Relaxed structures: amorphous Al0.6Sn0.4O1.24N0.31 on GaN

The learned potential PET-MAD made the insulator by melting and quenching. DFT then relaxed each cell, the stacks only partly.

A periodic stack with two interfaces, and hydrogen caps where the channel is cut (Al30Ga120H18N138O67Sn20), relaxed in r2SCAN:
393
Lattice="9.5674 5.5237 0 -9.5674 5.5237 0 0 0 47.9438" pbc="T T T"
Ga 1.621 2.733 0.037
Ga -1.585 2.757 0.002
Ga -3.212 5.541 0.045
Ga -4.799 8.231 0.021
Ga -1.592 8.262 0.044
Ga 0.03 11.011 0.013
Ga 0.015 5.527 0.085
N -0.018 1.813 0.648
N -4.8 4.59 0.603
N -1.612 4.598 0.636
N 4.803 4.582 0.612
N 3.211 7.37 0.609
N 6.382 7.351 0.59
N -1.586 10.113 0.623
N 1.626 4.611 0.658
N -6.378 7.323 0.691
N -3.183 7.351 0.684
N 0.016 7.363 0.661
N 1.596 10.096 0.653
Ga -0.003 1.836 2.596
Ga -4.792 4.601 2.58
Ga -1.599 4.601 2.602
Ga 1.606 4.605 2.599
Ga 4.788 4.603 2.572
Ga 7.972 4.605 2.583
Ga -6.377 7.358 2.612
Ga -3.19 7.366 2.616
Ga 0.006 7.37 2.603
Ga 3.191 7.367 2.574
Ga 6.377 7.361 2.569
Ga 1.595 10.123 2.595
N 0 0 3.237
N -4.784 2.762 3.237
N -1.595 2.762 3.237
N 1.595 2.762 3.237
N 4.784 2.762 3.237
N -6.378 5.524 3.237
N -3.189 5.524 3.237
N 0 5.524 3.237
N 3.189 5.524 3.237
N 6.378 5.524 3.237
N -1.595 8.286 3.237
N 1.595 8.286 3.237
Ga 0 0 5.194
Ga -4.784 2.762 5.194
Ga -1.595 2.762 5.194
Ga 1.595 2.762 5.194
Ga 4.784 2.762 5.194
Ga -6.378 5.524 5.194
Ga -3.189 5.524 5.194
Ga 0 5.524 5.194
Ga 3.189 5.524 5.194
Ga 6.378 5.524 5.194
Ga -1.595 8.286 5.194
Ga 1.595 8.286 5.194
N -3.189 1.841 5.835
N 0 1.841 5.835
N 3.189 1.841 5.835
N -7.973 4.603 5.835
N -4.784 4.603 5.835
N -1.595 4.603 5.835
N 1.595 4.603 5.835
N 4.784 4.603 5.835
N 7.973 4.603 5.835
N -3.189 7.365 5.835
N 0 7.365 5.835
N 3.189 7.365 5.835
Ga -3.189 1.841 7.792
Ga 0 1.841 7.792
Ga 3.189 1.841 7.792
Ga -7.973 4.603 7.792
Ga -4.784 4.603 7.792
Ga -1.595 4.603 7.792
Ga 1.595 4.603 7.792
Ga 4.784 4.603 7.792
Ga 7.973 4.603 7.792
Ga -3.189 7.365 7.792
Ga 0 7.365 7.792
Ga 3.189 7.365 7.792
N 0 0 8.432
N -4.784 2.762 8.432
N -1.595 2.762 8.432
N 1.595 2.762 8.432
N 4.784 2.762 8.432
N -6.378 5.524 8.432
N -3.189 5.524 8.432
N 0 5.524 8.432
N 3.189 5.524 8.432
N 6.378 5.524 8.432
N -1.595 8.286 8.432
N 1.595 8.286 8.432
Ga 0 0 10.389
Ga -4.784 2.762 10.389
Ga -1.595 2.762 10.389
Ga 1.595 2.762 10.389
Ga 4.784 2.762 10.389
Ga -6.378 5.524 10.389
Ga -3.189 5.524 10.389
Ga 0 5.524 10.389
Ga 3.189 5.524 10.389
Ga 6.378 5.524 10.389
Ga -1.595 8.286 10.389
Ga 1.595 8.286 10.389
N -3.189 1.841 11.029
N 0 1.841 11.029
N 3.189 1.841 11.029
N -7.973 4.603 11.029
N -4.784 4.603 11.029
N -1.595 4.603 11.029
N 1.595 4.603 11.029
N 4.784 4.603 11.029
N 7.973 4.603 11.029
N -3.189 7.365 11.029
N 0 7.365 11.029
N 3.189 7.365 11.029
H -3.189 1.841 12.049
H 0 1.841 12.049
H 3.189 1.841 12.049
H -7.973 4.603 12.049
H -1.595 4.603 12.049
H 4.784 4.603 12.049
H -3.189 7.365 12.049
H 0 7.365 12.049
H 3.189 7.365 12.049
H -3.189 1.841 16.009
H 0 1.841 16.009
H 3.189 1.841 16.009
H -7.973 4.603 16.009
H -1.595 4.603 16.009
H 4.784 4.603 16.009
H -3.189 7.365 16.009
H 0 7.365 16.009
H 3.189 7.365 16.009
N -3.189 1.841 17.029
N 0 1.841 17.029
N 3.189 1.841 17.029
N -7.973 4.603 17.029
N -4.784 4.603 17.029
N -1.595 4.603 17.029
N 1.595 4.603 17.029
N 4.784 4.603 17.029
N 7.973 4.603 17.029
N -3.189 7.365 17.029
N 0 7.365 17.029
N 3.189 7.365 17.029
Ga 0 0 17.669
Ga -4.784 2.762 17.669
Ga -1.595 2.762 17.669
Ga 1.595 2.762 17.669
Ga 4.784 2.762 17.669
Ga -6.378 5.524 17.669
Ga -3.189 5.524 17.669
Ga 0 5.524 17.669
Ga 3.189 5.524 17.669
Ga 6.378 5.524 17.669
Ga -1.595 8.286 17.669
Ga 1.595 8.286 17.669
N 0 0 19.626
N -4.784 2.762 19.626
N -1.595 2.762 19.626
N 1.595 2.762 19.626
N 4.784 2.762 19.626
N -6.378 5.524 19.626
N -3.189 5.524 19.626
N 0 5.524 19.626
N 3.189 5.524 19.626
N 6.378 5.524 19.626
N -1.595 8.286 19.626
N 1.595 8.286 19.626
Ga -3.189 1.841 20.266
Ga 0 1.841 20.266
Ga 3.189 1.841 20.266
Ga -7.973 4.603 20.266
Ga -4.784 4.603 20.266
Ga -1.595 4.603 20.266
Ga 1.595 4.603 20.266
Ga 4.784 4.603 20.266
Ga 7.973 4.603 20.266
Ga -3.189 7.365 20.266
Ga 0 7.365 20.266
Ga 3.189 7.365 20.266
N -3.189 1.841 22.223
N 0 1.841 22.223
N 3.189 1.841 22.223
N -7.973 4.603 22.223
N -4.784 4.603 22.223
N -1.595 4.603 22.223
N 1.595 4.603 22.223
N 4.784 4.603 22.223
N 7.973 4.603 22.223
N -3.189 7.365 22.223
N 0 7.365 22.223
N 3.189 7.365 22.223
Ga 0 0 22.863
Ga -4.784 2.762 22.863
Ga -1.595 2.762 22.863
Ga 1.595 2.762 22.863
Ga 4.784 2.762 22.863
Ga -6.378 5.524 22.863
Ga -3.189 5.524 22.863
Ga 0 5.524 22.863
Ga 3.189 5.524 22.863
Ga 6.378 5.524 22.863
Ga -1.595 8.286 22.863
Ga 1.595 8.286 22.863
N 0 0 24.82
N -4.784 2.762 24.82
N -1.595 2.762 24.82
N 1.595 2.762 24.82
N 4.784 2.762 24.82
N -6.378 5.524 24.82
N -3.189 5.524 24.82
N 0 5.524 24.82
N 3.189 5.524 24.82
N 6.378 5.524 24.82
N -1.595 8.286 24.82
N 1.595 8.286 24.82
Ga 4.782 4.605 25.395
Ga 0.003 7.362 25.434
Ga 3.193 7.375 25.43
Ga -0.002 1.847 25.492
Ga 3.207 1.87 25.48
Ga -4.778 4.601 25.46
Ga -1.609 4.596 25.502
Ga 1.594 4.591 25.451
Ga 7.977 4.617 25.505
Ga -3.202 7.358 25.499
Ga 1.579 10.13 25.456
Ga 6.381 7.358 25.563
N 4.737 4.656 27.264
N 3.186 7.404 27.338
N 0.016 1.87 27.423
N 3.291 1.923 27.436
N -8.007 4.624 27.393
N -4.785 4.612 27.395
N 1.586 4.571 27.396
N 0.011 7.344 27.364
N -1.634 4.602 27.476
N 7.98 4.619 27.491
N -3.199 7.357 27.487
N 6.377 7.341 27.656
Ga -6.385 5.563 27.911
Ga 3.167 5.557 27.894
Ga 0.005 5.507 27.973
Ga -1.56 8.259 27.989
Ga 1.598 8.302 27.981
Ga 1.655 2.722 28.077
Ga -4.85 2.804 28.113
Ga 4.893 2.949 28.145
Ga 0.023 0.055 28.153
Ga 6.286 5.389 28.161
Ga -3.236 5.502 28.159
Ga -1.522 2.78 28.258
N 5.724 4.161 29.704
O -6.582 5.708 29.694
O 3.314 5.725 29.707
O 0.164 5.387 29.844
O 1.581 7.961 29.783
O -1.423 8.065 29.836
O 1.729 2.641 29.95
O 4.104 8.605 29.873
O 0.172 0.393 29.96
O -3.512 5.173 30.022
N -1.111 2.928 30.161
Al 0.565 3.772 30.636
Al 3.116 7.27 30.638
Al -2.413 9.165 30.8
Al 4.486 5.044 30.856
Al -7.798 6.381 30.909
Sn 0.128 7.119 30.908
Sn -5.388 4.835 31.044
Al -0.979 1.241 31.248
Sn -2.315 4.1 31.436
O 7.728 5.189 31.516
O 4.666 6.69 31.574
O -7.355 4.635 31.82
O -5.889 6.752 31.792
O 1.946 6.671 31.883
O 3.652 4.174 32.135
O -1.607 5.777 32.215
O 0.521 1.146 32.304
O -4.17 3.837 32.305
O 0.816 4.096 32.283
O -2.186 2.241 32.382
O -3.161 8.737 32.381
N -0.483 8.237 32.458
Al 5.655 7.47 32.858
Sn -5.017 8.133 32.918
Al 1.752 5.334 33.038
Al 7.346 4.621 33.189
Sn 0.887 9.57 33.188
Al -1.036 6.791 33.56
O 6.155 5.821 33.653
O 0.42 6.039 34.21
O -4.548 6.644 34.255
O 2.815 5.568 34.444
O 4.724 7.705 34.428
N -0.751 10.262 34.378
Sn 0.122 1.542 34.468
O 1.924 8.606 34.508
O 4.981 3.607 34.719
O -1.99 7.476 34.919
Sn 4.703 5.653 35.002
N -7.636 6.257 35.229
Al 3.44 8.501 35.331
Al -5.81 6.095 35.37
Al 1.495 6.226 35.63
Al -3.698 7.781 35.559
Sn -0.892 8.933 36.06
O -5.898 4.503 36.205
O 2.904 7.277 36.496
O -5.015 7.098 36.638
O 1.573 4.851 36.689
O 5.405 5.806 36.805
O 0.404 7.498 36.761
O -2.85 8.811 36.852
Sn -7.801 5.342 37.106
O -0.079 10.234 37.342
Al 5.708 4.448 37.78
Al 1.848 7.69 37.833
Al 2.33 4.678 38.171
Al -5.597 7.516 38.25
O 3.984 3.844 38.258
N 2.243 1.305 38.476
O 2.174 9.174 38.739
O 2.103 6.339 38.983
O 6.758 4.435 39.27
O -4.318 6.94 39.277
O -1.078 1.398 39.439
O 1.108 4.035 39.369
Sn 0.73 2.081 39.526
N -1.186 6.99 40.071
Sn -3.048 8.083 40.156
Al 7.506 5.751 40.257
Sn 0.656 5.948 40.389
Al 2.245 9.224 40.505
N 5.897 6.596 40.849
O 1.093 8.024 41.193
N 4.985 3.425 41.295
O -7.798 5.169 41.413
O -5.711 3.82 41.462
O -0.908 10.376 41.482
O 0.52 2.105 41.557
O 2.3 5.242 41.617
Sn 4.445 5.327 41.636
N -1.681 7.299 41.579
O -0.617 4.731 41.68
Al -0.402 8.67 42.006
Sn -4.174 2.617 42.088
Al 0.369 0.456 42.322
Al -1.855 5.675 42.533
Al -0.599 3.117 42.562
Al -6.552 5.061 42.741
Al -4.91 8.111 42.845
N -2.73 3.897 43.027
O -1.004 1.406 43.319
Al 1.938 4.755 43.303
O -5.539 6.482 43.251
N 4.539 6.686 43.366
O -0.032 8.862 43.733
N 3.418 3.697 43.792
O 0.466 3.83 43.793
O -8.066 5.868 43.785
O -3.499 8.395 43.891
O 1.579 6.326 44.037
O 2.951 9.336 44.005
O -1.723 6.306 44.169
Sn 3.203 7.445 44.82
Sn -0.014 7.257 45.012
Sn 2.985 1.868 45.105
Sn -3.137 3.862 45.093
Sn 4.932 4.43 45.094
Al 1.569 10.065 45.096
Sn 8.117 6.357 45.173
Al -3.051 7.285 45.236
Al 0.187 3.767 45.526
N -1.488 2.852 45.94
N 6.509 5.434 45.929
O -4.686 2.875 45.965
N 1.572 8.3 45.992
O 0.057 10.872 46.05
N 1.537 2.785 46.142
O -6.739 5.568 46.086
O -3.367 5.597 46.069
O 3.571 5.737 46.077
N -4.741 8.061 46.083
O 0.012 5.423 46.168
O -1.638 7.919 46.165
Ga -6.412 5.512 47.927
Ga 3.216 5.524 47.914
Ga 6.391 5.493 47.856
Ga 1.602 8.269 47.895
Ga 4.794 8.276 47.892

A periodic stack with two interfaces, and hydrogen caps where the channel is cut (Al30Ga120H18N138O67Sn20), relaxed in r2SCAN:
393
Lattice="9.5674 5.5237 0 -9.5674 5.5237 0 0 0 46.4588" pbc="T T T"
Ga 1.554 2.792 0.024
Ga 1.555 8.296 0.007
Ga 4.745 8.285 -0.004
Ga -0.02 0.045 0.077
Ga 4.767 2.797 0.108
Ga -6.413 5.53 0.075
Ga -3.189 5.584 0.149
N -3.208 1.864 0.575
N -0.072 1.91 0.609
N -1.575 4.605 0.588
N -0.05 7.391 0.586
N 3.156 7.379 0.646
N 3.149 1.864 0.658
N -4.792 4.608 0.664
N 1.574 4.62 0.659
N 4.784 4.638 0.675
N 7.976 4.627 0.66
N -3.153 7.44 0.674
N 1.556 10.137 0.682
Ga -3.187 1.844 2.559
Ga 3.182 1.846 2.609
Ga -0.016 1.857 2.577
Ga -4.788 4.597 2.61
Ga -1.581 4.592 2.574
Ga 1.595 4.607 2.595
Ga 4.785 4.614 2.6
Ga -3.174 7.386 2.604
Ga -0.015 7.373 2.566
Ga 3.184 7.364 2.587
Ga -1.598 10.122 2.59
Ga 1.587 10.124 2.613
N 0 0 3.237
N -4.784 2.762 3.237
N -1.595 2.762 3.237
N 1.595 2.762 3.237
N 4.784 2.762 3.237
N -6.378 5.524 3.237
N -3.189 5.524 3.237
N 0 5.524 3.237
N 3.189 5.524 3.237
N 6.378 5.524 3.237
N -1.595 8.286 3.237
N 1.595 8.286 3.237
Ga 0 0 5.194
Ga -4.784 2.762 5.194
Ga -1.595 2.762 5.194
Ga 1.595 2.762 5.194
Ga 4.784 2.762 5.194
Ga -6.378 5.524 5.194
Ga -3.189 5.524 5.194
Ga 0 5.524 5.194
Ga 3.189 5.524 5.194
Ga 6.378 5.524 5.194
Ga -1.595 8.286 5.194
Ga 1.595 8.286 5.194
N -3.189 1.841 5.835
N 0 1.841 5.835
N 3.189 1.841 5.835
N -7.973 4.603 5.835
N -4.784 4.603 5.835
N -1.595 4.603 5.835
N 1.595 4.603 5.835
N 4.784 4.603 5.835
N 7.973 4.603 5.835
N -3.189 7.365 5.835
N 0 7.365 5.835
N 3.189 7.365 5.835
Ga -3.189 1.841 7.791
Ga 0 1.841 7.791
Ga 3.189 1.841 7.791
Ga -7.973 4.603 7.791
Ga -4.784 4.603 7.791
Ga -1.595 4.603 7.791
Ga 1.595 4.603 7.791
Ga 4.784 4.603 7.791
Ga 7.973 4.603 7.791
Ga -3.189 7.365 7.791
Ga 0 7.365 7.791
Ga 3.189 7.365 7.791
N 0 0 8.432
N -4.784 2.762 8.432
N -1.595 2.762 8.432
N 1.595 2.762 8.432
N 4.784 2.762 8.432
N -6.378 5.524 8.432
N -3.189 5.524 8.432
N 0 5.524 8.432
N 3.189 5.524 8.432
N 6.378 5.524 8.432
N -1.595 8.286 8.432
N 1.595 8.286 8.432
Ga 0 0 10.389
Ga -4.784 2.762 10.389
Ga -1.595 2.762 10.389
Ga 1.595 2.762 10.389
Ga 4.784 2.762 10.389
Ga -6.378 5.524 10.389
Ga -3.189 5.524 10.389
Ga 0 5.524 10.389
Ga 3.189 5.524 10.389
Ga 6.378 5.524 10.389
Ga -1.595 8.286 10.389
Ga 1.595 8.286 10.389
N -3.189 1.841 11.029
N 0 1.841 11.029
N 3.189 1.841 11.029
N -7.973 4.603 11.029
N -4.784 4.603 11.029
N -1.595 4.603 11.029
N 1.595 4.603 11.029
N 4.784 4.603 11.029
N 7.973 4.603 11.029
N -3.189 7.365 11.029
N 0 7.365 11.029
N 3.189 7.365 11.029
H -3.189 1.841 12.049
H 0 1.841 12.049
H 3.189 1.841 12.049
H -7.973 4.603 12.049
H -1.595 4.603 12.049
H 4.784 4.603 12.049
H -3.189 7.365 12.049
H 0 7.365 12.049
H 3.189 7.365 12.049
H -3.189 1.841 16.009
H 0 1.841 16.009
H 3.189 1.841 16.009
H -7.973 4.603 16.009
H -1.595 4.603 16.009
H 4.784 4.603 16.009
H -3.189 7.365 16.009
H 0 7.365 16.009
H 3.189 7.365 16.009
N -3.189 1.841 17.029
N 0 1.841 17.029
N 3.189 1.841 17.029
N -7.973 4.603 17.029
N -4.784 4.603 17.029
N -1.595 4.603 17.029
N 1.595 4.603 17.029
N 4.784 4.603 17.029
N 7.973 4.603 17.029
N -3.189 7.365 17.029
N 0 7.365 17.029
N 3.189 7.365 17.029
Ga 0 0 17.669
Ga -4.784 2.762 17.669
Ga -1.595 2.762 17.669
Ga 1.595 2.762 17.669
Ga 4.784 2.762 17.669
Ga -6.378 5.524 17.669
Ga -3.189 5.524 17.669
Ga 0 5.524 17.669
Ga 3.189 5.524 17.669
Ga 6.378 5.524 17.669
Ga -1.595 8.286 17.669
Ga 1.595 8.286 17.669
N 0 0 19.626
N -4.784 2.762 19.626
N -1.595 2.762 19.626
N 1.595 2.762 19.626
N 4.784 2.762 19.626
N -6.378 5.524 19.626
N -3.189 5.524 19.626
N 0 5.524 19.626
N 3.189 5.524 19.626
N 6.378 5.524 19.626
N -1.595 8.286 19.626
N 1.595 8.286 19.626
Ga -3.189 1.841 20.266
Ga 0 1.841 20.266
Ga 3.189 1.841 20.266
Ga -7.973 4.603 20.266
Ga -4.784 4.603 20.266
Ga -1.595 4.603 20.266
Ga 1.595 4.603 20.266
Ga 4.784 4.603 20.266
Ga 7.973 4.603 20.266
Ga -3.189 7.365 20.266
Ga 0 7.365 20.266
Ga 3.189 7.365 20.266
N -3.189 1.841 22.223
N 0 1.841 22.223
N 3.189 1.841 22.223
N -7.973 4.603 22.223
N -4.784 4.603 22.223
N -1.595 4.603 22.223
N 1.595 4.603 22.223
N 4.784 4.603 22.223
N 7.973 4.603 22.223
N -3.189 7.365 22.223
N 0 7.365 22.223
N 3.189 7.365 22.223
Ga 0 0 22.863
Ga -4.784 2.762 22.863
Ga -1.595 2.762 22.863
Ga 1.595 2.762 22.863
Ga 4.784 2.762 22.863
Ga -6.378 5.524 22.863
Ga -3.189 5.524 22.863
Ga 0 5.524 22.863
Ga 3.189 5.524 22.863
Ga 6.378 5.524 22.863
Ga -1.595 8.286 22.863
Ga 1.595 8.286 22.863
N 0 0 24.82
N -4.784 2.762 24.82
N -1.595 2.762 24.82
N 1.595 2.762 24.82
N 4.784 2.762 24.82
N -6.378 5.524 24.82
N -3.189 5.524 24.82
N 0 5.524 24.82
N 3.189 5.524 24.82
N 6.378 5.524 24.82
N -1.595 8.286 24.82
N 1.595 8.286 24.82
Ga -1.6 4.606 25.44
Ga 1.605 4.598 25.435
Ga 0.007 1.823 25.474
Ga -4.779 4.604 25.467
Ga 4.786 4.605 25.471
Ga -6.38 7.361 25.451
Ga -3.187 7.363 25.452
Ga 0.013 7.383 25.477
Ga 3.185 7.366 25.505
Ga 6.374 7.361 25.48
Ga -1.594 10.117 25.462
Ga 1.599 10.12 25.497
N 0.019 1.756 27.443
N -4.752 4.591 27.414
N -1.579 4.598 27.387
N 1.623 4.571 27.359
N 4.801 4.602 27.42
N -6.392 7.345 27.382
N -3.187 7.333 27.374
N 0.069 7.383 27.429
N -1.589 10.062 27.383
N -7.931 4.579 27.467
N 3.213 7.35 27.488
N 6.397 7.35 27.463
Ga 0.049 5.522 27.904
Ga -1.546 2.743 27.988
Ga 1.6 2.73 28.029
Ga -6.342 5.534 28.048
Ga -3.167 5.524 28.038
Ga -4.787 8.258 28.02
Ga -4.76 2.759 28.098
Ga 3.201 5.486 28.066
Ga 6.416 5.479 28.057
Ga -1.592 8.218 28.075
Ga -0.002 10.93 28.1
Ga 1.649 8.293 28.228
O -1.367 2.879 29.839
O 0.059 5.445 29.771
O 1.546 2.966 29.873
O 3.05 5.304 29.923
O 6.64 5.348 29.896
O -6.103 5.506 29.905
N -1.606 7.932 29.949
N -4.91 8.162 29.871
O -0.216 10.483 29.904
O -4.761 3.006 29.967
O -3.103 5.55 29.978
N 1.761 8.426 30.21
Al 0.11 3.825 30.631
Al 3.155 3.579 30.772
Al -6.253 3.962 30.849
Al -1.298 6.232 30.768
Al -4.747 6.441 30.802
Al 8.094 5.837 30.945
Al -0.181 8.825 30.868
Sn -3.242 8.962 30.887
Sn -3.035 3.552 31.039
Sn 1.889 6.513 31.168
O -0.018 1.187 31.731
O -1.331 4.584 31.684
O 0.004 7.129 31.815
O 4.686 4.337 31.939
O 1.573 4.442 31.863
O -4.701 4.676 31.858
N -2.702 1.657 32.02
O 3.14 2.058 31.969
N -1.619 9.773 32.065
O -3.827 7.34 32.158
O 3.447 7.153 32.303
Al 1.702 1.064 32.39
O -7.1 4.931 32.497
Sn 5.127 6.185 32.753
Al -5.143 7.979 33.339
Sn -1.019 1.885 33.393
Al -5.533 4.804 33.475
O 1.043 2.239 33.65
Al 1.646 3.921 33.616
O 3.325 3.728 34.131
Sn -1.99 9.691 34.106
O -5.397 6.372 34.284
O -1.64 3.378 34.363
O -4.693 3.637 34.421
N 5.923 5.478 34.504
N 0.827 5.16 34.611
O 8.806 5.853 34.627
Sn -0.836 6.261 34.92
O -3.955 8.331 34.863
O -2.765 5.635 34.974
N -0.833 8.328 35.033
Al -3.113 3.827 35.106
Al -4.106 6.677 35.543
Sn 4.514 4.493 35.695
O 3.325 6.379 35.971
Al -0.239 0.711 36.291
Sn 1.572 5.292 36.524
Al -0.02 8.362 36.735
O 0.75 10.396 36.728
O -2.955 3.284 36.764
O 0.193 2.339 36.86
N -0.187 6.414 36.895
N 3.036 3.927 37.17
O 7.813 6.144 37.234
N -4.134 6.326 37.324
Al 3.337 7.601 37.261
O 1.653 8.16 37.428
O -5.695 3.78 37.585
O 5.592 4.45 37.568
O -1.184 8.888 37.986
Al 7.256 4.718 38.071
Sn -3.797 4.44 38.227
Sn -7.531 4.522 38.229
Sn -1.593 2.418 38.289
Sn 1.524 2.719 38.447
Al -0.529 5.645 38.545
O 0.952 4.674 38.576
O -6.902 6.461 38.566
O 3.723 6.51 38.583
O -1.756 4.426 38.73
Al 4.148 4.763 38.657
Sn -4.959 7.08 39
O -3.466 2.495 39.17
N -0.026 1.848 39.564
O 3.385 3.302 39.685
O -0.958 6.871 39.74
O 7.824 5.012 39.766
Al -0.771 8.7 39.778
N 0.878 9.722 39.94
Al 4.774 7.133 39.981
O -3.598 8.236 39.961
N -4.217 5.413 40.145
O 5.171 5.365 40.108
O 3.538 8.542 40.183
Al -0.155 0.266 40.49
Al 6.526 4.54 41.033
Sn -2.591 6.731 41.032
Al 1.993 8.759 41.11
Al -4.936 3.977 41.379
O -1.621 8.699 41.415
Sn 3.524 3.426 41.754
O 5.227 7.736 41.751
O 1.059 7.554 41.928
O 1.952 4.438 42.24
O 7.315 5.813 42.186
O -6.54 4.021 42.331
O -9.321 5.646 42.271
O 5.249 4.237 42.371
N -6.369 7.052 42.355
O -1.423 5.756 42.498
O -3.966 4.656 42.71
O -3.522 7.414 42.677
Sn 6.013 7.004 43.426
Sn -0.203 7.333 43.377
Sn 1.597 1.005 43.539
Al 8.37 5.127 43.543
Al -2.413 4.667 43.572
Sn -4.863 6.331 43.664
Al -3.407 8.961 43.741
Al 1.699 4.589 43.948
Al 3.046 9.079 44.011
O -2.157 3.007 44.305
N -1.491 8.72 44.298
N 6.575 5.368 44.55
O 0.262 5.599 44.536
O 1.422 2.868 44.587
N -6.474 5.374 44.642
O 4.516 8.172 44.57
O 1.553 8.334 44.603
O 0.007 0.302 44.697
O 3.096 5.285 44.67
O -4.661 8.167 44.748
O -3.136 5.705 44.8
Ga -1.671 2.8 46.292
Ga -1.591 8.38 46.302
Ga 3.195 5.531 46.438
Ga 6.379 5.514 46.421
Ga 0.02 5.556 46.448
